Relaxed surfaces of Pd6S (P21/c)

Miller indices refer to the conventional cell with roughly a = 5.7 Å, b = 9.4 Å, c = 8.3 Å, beta = 110.3°. A slab's termination, or an adsorbate's site, needn't be the most stable one. Unless it was free, the lattice is the bulk crystal's, which may come from another functional.

A (010) slab (48 Pd and 8 S atoms), relaxed in r2SCAN:
56
Lattice="5.6325 0 0 2.7572 7.8212 0 0 0 33.3641" pbc="T T F"
S 2.802 6.01 7.303
Pd 4.234 4.487 8.172
Pd 6.977 4.507 8.152
Pd 4.219 7.535 8.2
Pd 6.969 7.499 8.209
Pd 2.815 2.062 8.724
Pd 5.62 2.099 8.693
Pd 2.708 6.008 10.181
Pd 5.602 6.041 10.202
Pd 4.146 3.491 10.71
Pd 1.403 3.55 10.663
Pd 4.217 0.645 10.776
Pd 1.454 0.67 10.774
S 5.664 2.124 11.778
S 4.128 5.686 11.91
Pd 2.697 7.151 12.924
Pd 5.57 7.163 12.928
Pd 5.647 4.33 13.01
Pd 2.759 4.258 13.059
Pd 1.415 1.813 13.54
Pd 4.162 1.777 13.464
Pd 6.975 5.74 15.034
Pd 4.238 5.765 15.055
Pd 2.798 0.373 15.491
Pd 5.682 0.392 15.527
Pd 2.725 3.23 15.604
Pd 5.614 3.292 15.573
S 4.217 1.797 16.57
S 2.78 5.708 16.794
Pd 4.244 4.303 17.838
Pd 6.92 7.14 17.76
Pd 4.176 7.203 17.791
Pd 6.993 4.283 17.873
Pd 2.78 1.829 18.33
Pd 5.676 1.855 18.309
Pd 5.609 5.724 19.824
Pd 2.724 5.688 19.901
Pd 4.197 0.347 20.305
Pd 1.452 0.419 20.354
Pd 4.135 3.241 20.44
Pd 1.375 3.252 20.437
S 5.566 1.776 21.454
S 4.226 6.034 21.586
Pd 2.779 4.556 22.588
Pd 5.649 4.581 22.59
Pd 2.708 7.401 22.654
Pd 5.598 7.461 22.701
Pd 1.407 2.131 23.162
Pd 4.146 2.098 23.183
Pd 7.009 5.973 24.64
Pd 4.183 6.01 24.671
Pd 2.782 0.596 25.212
Pd 5.672 0.576 25.192
Pd 2.774 3.589 25.155
Pd 5.657 3.624 25.165
S 4.24 2.099 26.061

A (011) slab (48 Pd and 8 S atoms), relaxed in r2SCAN:
56
Lattice="5.6325 0 0 2.7572 12.4269 0 0 0 26.5611" pbc="T T F"
S 1.427 2.088 7.148
Pd 5.575 3.733 7.849
Pd 2.804 3.741 7.959
Pd 7.05 10.695 8.236
Pd 2.876 0.733 8.291
Pd 5.662 0.706 8.317
Pd 4.126 10.645 8.267
Pd 2.773 8.279 9.048
Pd 5.588 8.291 8.996
Pd 4.16 5.841 9.203
Pd 1.398 5.879 9.209
S 5.611 10.465 9.93
Pd 4.21 2.495 9.986
Pd 1.438 2.558 9.999
S 5.599 4.335 10.184
Pd 4.188 12.244 10.623
Pd 7.005 12.236 10.6
Pd 4.141 9.373 11.273
Pd 7.038 9.356 11.297
Pd 2.748 6.841 11.433
Pd 5.651 6.874 11.441
Pd 4.165 4.373 12.033
Pd 1.377 4.435 12.051
Pd 5.584 1.809 12.292
Pd 2.845 1.9 12.336
Pd 2.746 11.278 12.848
Pd 5.645 11.279 12.9
S 4.201 6.994 13.166
S 1.432 0.511 13.395
Pd 2.745 8.652 13.661
Pd 5.644 8.654 13.713
Pd 2.787 5.604 14.225
Pd 5.681 5.696 14.269
Pd 1.468 3.132 14.528
Pd 4.256 3.07 14.51
Pd 5.614 0.63 15.12
Pd 2.884 0.663 15.128
Pd 4.249 10.558 15.288
Pd 6.984 10.576 15.264
Pd 4.202 7.688 15.938
Pd 7.018 7.696 15.962
S 5.666 3.169 16.377
Pd 4.195 4.946 16.562
Pd 1.423 5.01 16.576
S 2.778 9.467 16.631
Pd 4.234 1.625 17.352
Pd 1.472 1.663 17.358
Pd 5.617 11.652 17.513
Pd 2.802 11.64 17.565
Pd 5.603 6.798 18.244
Pd 2.757 6.772 18.27
Pd 6.972 9.237 18.325
Pd 4.264 9.286 18.294
Pd 2.828 3.764 18.602
Pd 5.69 3.771 18.712
S 4.205 5.416 19.413

A (001) slab (48 Pd and 8 S atoms), relaxed in r2SCAN with the first 22 atoms held:
56
Lattice="5.6325 0 0 0 9.657 0 0 0 29.9383" pbc="T T F"
Pd 2.84 1.27 12.492
Pd 5.585 1.293 12.482
Pd 1.431 6.105 12.526
Pd 4.172 6.113 12.477
Pd 4.201 3.552 13.501
Pd 0.048 8.364 13.545
Pd 2.793 8.387 13.536
Pd 1.46 3.544 13.551
Pd 4.152 0.796 14.944
Pd 1.407 0.765 14.977
S 5.614 2.529 14.957
Pd 0.043 5.625 14.995
Pd 2.788 5.594 14.961
S 4.213 7.358 14.982
Pd 4.147 3.535 16.393
Pd 1.402 3.558 16.403
Pd 2.734 8.373 16.387
Pd 5.626 8.381 16.437
Pd 2.763 1.276 17.412
Pd 1.355 6.099 17.446
Pd 0.023 1.284 17.461
Pd 4.243 6.122 17.456
S 1.427 7.288 7.041
Pd 0.013 5.541 7.5
Pd 2.842 5.526 7.494
Pd 0.007 8.296 8.54
Pd 2.857 8.26 8.556
Pd 1.414 3.473 8.679
Pd 4.223 3.517 8.71
Pd 2.866 1.168 9.486
Pd 5.58 1.212 9.489
Pd 4.215 6.12 9.747
Pd 1.483 6.121 9.778
S 1.427 2.229 10.876
Pd 1.485 8.886 11.028
Pd 4.216 8.897 10.988
Pd 2.845 4.008 11.117
Pd 5.598 3.968 11.1
S 0.026 7.171 11.139
S 4.169 2.342 18.799
Pd 1.349 8.836 18.821
Pd 4.229 8.796 18.838
Pd 2.71 4.057 18.91
Pd 5.611 4.069 18.951
S 2.768 7.058 19.063
Pd 2.712 1.292 20.16
Pd 5.612 1.291 20.191
Pd 4.248 6.041 20.449
Pd 1.329 5.996 20.453
Pd 5.604 8.345 21.228
Pd 2.781 8.301 21.26
Pd 1.338 3.432 21.382
Pd 4.188 3.467 21.399
Pd 1.353 0.698 22.444
Pd 4.182 0.712 22.438
S 2.768 2.459 22.898

A (012) slab (72 Pd and 12 S atoms), relaxed in r2SCAN with the first 34 atoms held:
84
Lattice="5.6325 0 0 2.7572 20.8375 0 0 0 24.8812" pbc="T T F"
Pd 4.152 10.413 10.449
Pd 1.407 10.397 10.492
Pd 4.147 13.496 10.765
Pd 7.035 13.521 10.765
Pd 4.243 16.292 10.779
Pd 6.988 16.267 10.779
Pd 4.238 19.375 11.094
Pd 6.983 19.391 11.052
Pd 2.84 0.982 11.624
Pd 5.585 0.999 11.606
S 4.213 7.558 11.646
Pd 4.201 3.475 11.703
S 2.775 17.764 11.733
Pd 1.46 3.487 11.752
Pd 2.788 5.916 12.289
Pd 5.675 5.957 12.309
Pd 2.734 9.027 12.569
Pd 5.626 9.053 12.611
Pd 2.763 11.785 12.557
Pd 5.655 11.811 12.6
Pd 2.714 14.881 12.859
Pd 5.602 14.922 12.879
S 5.614 3.074 13.436
Pd 6.929 17.351 13.417
S 4.177 13.279 13.522
Pd 4.189 17.362 13.466
Pd 5.55 19.856 13.545
Pd 2.805 19.838 13.562
Pd 1.407 1.446 14.117
Pd 4.152 1.462 14.074
Pd 4.147 4.545 14.389
Pd 1.402 4.57 14.39
Pd 1.355 7.317 14.403
Pd 4.243 7.341 14.404
Pd 1.495 4.32 7.288
Pd 4.192 4.269 7.268
Pd 1.441 1.595 7.403
Pd 4.263 1.591 7.497
Pd 1.423 7.702 7.626
Pd 4.186 7.681 7.645
S 5.631 5.929 7.843
S 4.2 16.475 7.838
Pd 5.609 10.061 8.021
Pd 2.787 10.028 8.057
Pd 4.164 12.485 8.087
Pd 7.069 12.524 8.098
Pd 2.797 14.892 8.713
Pd 5.648 14.946 8.727
Pd 2.728 17.852 8.915
Pd 2.747 20.547 8.925
Pd 5.659 20.58 8.95
Pd 5.602 17.89 8.966
Pd 2.856 3.046 9.386
Pd 5.619 3.036 9.383
S 1.423 1.293 9.736
Pd 4.206 5.51 9.728
S 5.622 11.992 9.72
Pd 1.396 5.528 9.78
Pd 2.758 7.979 9.98
Pd 5.672 7.989 10.002
Pd 6.977 10.393 14.624
Pd 4.234 10.376 14.651
Pd 2.698 12.874 15.132
Pd 5.634 12.892 15.168
S 6.985 19.479 15.423
S 2.769 8.855 15.513
Pd 4.197 15.388 15.541
Pd 6.991 15.362 15.496
Pd 2.78 17.782 15.805
Pd 5.537 17.787 15.783
Pd 2.73 0.162 16.135
Pd 0.039 0.185 16.164
Pd 2.783 2.882 16.179
Pd 5.654 2.911 16.221
Pd 2.74 5.852 16.449
Pd 5.588 5.897 16.449
Pd 5.591 10.741 17.034
Pd 1.312 8.227 17.095
Pd 4.222 8.263 17.114
Pd 2.771 10.708 17.085
S 4.189 4.298 17.302
S 2.759 14.885 17.291
Pd 4.17 13.069 17.453
Pd 6.98 13.061 17.48
